Relaxed structures from a DFT study of gaseous TeCl(SH); name: chloro(sulfanyl)tellurium

They can include metastable forms and fragments. An ion may have rearranged or come apart. Learned potentials proposed many of the starting structures.

The neutral form of TeCl(SH) (1 Cl, 1 H, 1 S and 1 Te atoms, singlet), relaxed in ωB97X-D3(BJ):
4
pbc="F F F"
Te 0.151 1.235 0.37
Cl -1.984 1.047 -0.546
S 0.661 -1.017 0.695
H 1.172 -1.265 -0.519

The cation of TeCl(SH) (1 Cl, 1 H, 1 S and 1 Te atoms, charge +1, doublet), relaxed in ωB97X-D3(BJ):
4
pbc="F F F"
Te -0.527 0.968 -0.271
Cl 0.154 1.646 1.757
S 0.406 -1.136 -0.129
H -0.033 -1.477 -1.357

The anion of TeCl(SH) (1 Cl, 1 H, 1 S and 1 Te atoms, charge -1, doublet), relaxed in ωB97X-D3(BJ):
4
pbc="F F F"
Te -0.746 0.195 0.12
Cl -2.297 2.191 -0.792
S 1.287 -0.985 0.928
H 1.757 -1.401 -0.255
